Relaxed structures from a DFT study of gaseous SiMeF3; name: trifluoro(methyl)silane

They can include metastable forms and fragments. An ion may have rearranged or come apart. Learned potentials proposed many of the starting structures.

The cation of SiMeF3 (1 C, 3 F, 3 H and 1 Si atoms, charge +1, doublet), relaxed in ωB97X-D3(BJ):
8
pbc="F F F"
Si 0.622 -0.292 -0.755
C -0.692 0.324 0.84
H -1.023 -0.675 1.132
H -1.363 0.941 0.237
H 0.063 0.823 1.452
F 1.153 1.075 -1.235
F 1.612 -1.186 0.019
F -0.373 -1.01 -1.69

The anion of SiMeF3 (1 C, 3 F, 3 H and 1 Si atoms, charge -1, doublet), relaxed in ωB97X-D3(BJ):
8
pbc="F F F"
Si 0.476 -0.644 -0.606
C -0.552 0.331 0.661
H -1.134 -0.347 1.293
H -1.251 1.001 0.149
H 0.107 0.917 1.31
F 1.32 0.499 -1.455
F 1.785 -0.986 0.439
F -0.75 -0.77 -1.791
